Relaxed structures: Fm-3m Ir(110) on I4/mmm ZrAl3(001)

3 cells of Ir(110) on 2 of ZrAl3(001), with [001] along [010]; the film is strained by +4.2% and −1.8% in the plane and −0.7% along its normal. The learned potential PET-MAD placed the film on the substrate, for up to three pairs of terminations. DFT then relaxed up to 6 Å on each side of the interface, with the rest of the substrate held and the rest of the film rigid, and the same atoms of each slab alone.

The interface (Al24Ir27Zr8), relaxed in r2SCAN+rVV10:
59
Lattice="3.994 0 0 0 7.988 0 0 0 40.96" pbc="T T F"
Al 3.988 1.996 6.745
Al 1.994 3.993 6.747
Al 3.988 5.99 6.745
Al 1.994 7.987 6.747
Al 3.989 0 8.851
Zr 1.993 1.996 8.946
Al 3.989 3.994 8.851
Zr 1.993 5.99 8.946
Al 1.994 0 10.98
Al 3.991 1.996 10.981
Al 1.994 3.994 10.98
Al 3.991 5.99 10.981
Zr 1.997 1.997 12.999
Zr 1.997 5.991 12.999
Al 0 0 13.111
Al 0 3.994 13.111
Al 1.997 0 15.252
Al 0 1.997 15.252
Al 1.997 3.994 15.252
Al 0 5.991 15.252
Al 1.997 1.997 17.385
Al 1.997 5.991 17.373
Zr 0 4.019 17.482
Zr 0 7.963 17.482
Al 0 1.997 19.495
Al 1.997 4.045 19.554
Al 1.997 7.937 19.554
Al 0 5.99 19.682
Al 1.997 1.997 21.185
Al 1.997 5.99 21.588
Zr 0 0.201 22.012
Zr 0 3.792 22.012
Ir 1.997 1.996 23.572
Ir 1.997 4.666 23.677
Ir 1.997 7.313 23.678
Ir 3.993 0.667 24.879
Ir 0 3.324 24.879
Ir 0 5.99 24.971
Ir 1.997 1.995 26.264
Ir 1.997 4.649 26.308
Ir 1.997 7.329 26.309
Ir 0.001 0.667 27.642
Ir 0 3.323 27.642
Ir 0 5.989 27.629
Ir 1.997 1.995 28.994
Ir 1.997 4.658 28.994
Ir 1.997 7.32 28.994
Ir 0 0.664 30.308
Ir 0 3.327 30.308
Ir 0 5.989 30.308
Ir 1.998 1.995 31.671
Ir 1.998 4.657 31.671
Ir 1.998 7.32 31.671
Ir 0.004 0.664 33.077
Ir 0.004 3.327 33.077
Ir 0.004 5.99 33.077
Ir 2.002 1.998 34.23
Ir 2.002 4.66 34.23
Ir 2.002 7.323 34.23

The strained slab of Fm-3m Ir(110) alone (Ir27), relaxed in r2SCAN+rVV10:
27
Lattice="3.994 0 0 0 7.988 0 0 0 24" pbc="T T F"
Ir 1.995 1.991 6.773
Ir 1.995 4.654 6.773
Ir 1.995 7.316 6.773
Ir 3.992 0.66 7.929
Ir 3.992 3.322 7.929
Ir 3.992 5.985 7.929
Ir 1.995 1.991 9.337
Ir 1.995 4.654 9.337
Ir 1.995 7.316 9.337
Ir 3.992 0.66 10.657
Ir 3.992 3.323 10.657
Ir 3.992 5.985 10.657
Ir 1.995 1.991 12.006
Ir 1.995 4.654 12.006
Ir 1.995 7.316 12.006
Ir 3.992 0.66 13.321
Ir 3.992 3.323 13.321
Ir 3.992 5.986 13.321
Ir 1.997 1.991 14.683
Ir 1.997 4.654 14.683
Ir 1.997 7.316 14.683
Ir 0.002 0.661 16.089
Ir 0.002 3.324 16.089
Ir 0.002 5.986 16.089
Ir 2.001 1.994 17.242
Ir 2.001 4.657 17.242
Ir 2.001 7.319 17.242

The interface (Al24Ir27Zr8), relaxed in r2SCAN+rVV10:
59
Lattice="3.994 0 0 0 7.988 0 0 0 40.96" pbc="T T F"
Al 1.994 1.998 6.759
Al 1.994 5.992 6.759
Zr 3.993 3.992 6.931
Zr 3.993 7.986 6.931
Al 1.998 0.001 8.886
Al 0 1.996 8.886
Al 1.998 3.995 8.886
Al 0 5.99 8.886
Zr 0.004 3.992 10.902
Zr 0.004 7.986 10.902
Al 2 1.995 11.071
Al 2 5.989 11.071
Al 1.997 0 13.161
Al 0 1.997 13.161
Al 1.997 3.994 13.161
Al 0 5.991 13.161
Al 0 0 15.302
Al 0 3.994 15.302
Zr 1.997 1.997 15.414
Zr 1.997 5.991 15.414
Al 1.997 0 17.461
Al 0 1.98 17.456
Al 1.998 3.994 17.455
Al 0 6.008 17.456
Zr 1.998 1.977 19.508
Al 0.001 3.994 19.477
Zr 1.998 6.011 19.508
Al 0.001 0 19.643
Al 0.001 2.219 21.56
Al 0.001 5.768 21.56
Al 1.999 3.994 21.938
Al 1.999 0.002 22.31
Ir 0.002 3.993 23.527
Ir 0.002 1.276 23.714
Ir 0.002 6.71 23.714
Ir 1.999 2.667 24.936
Ir 1.999 5.319 24.936
Ir 1.999 7.987 24.982
Ir 0.002 1.346 26.338
Ir 0.002 3.993 26.255
Ir 0.003 6.639 26.338
Ir 1.999 2.667 27.642
Ir 2 5.318 27.642
Ir 2 7.987 27.659
Ir 0.002 1.33 29.008
Ir 0.002 3.993 29.008
Ir 0.002 6.655 29.008
Ir 1.999 -0.001 30.323
Ir 1.999 2.662 30.323
Ir 1.999 5.324 30.323
Ir 0.004 1.33 31.685
Ir 0.004 3.992 31.685
Ir 0.004 6.655 31.685
Ir 2.003 0 33.091
Ir 2.003 2.662 33.091
Ir 2.003 5.325 33.091
Ir 0.008 1.333 34.244
Ir 0.008 3.995 34.244
Ir 0.008 6.658 34.244
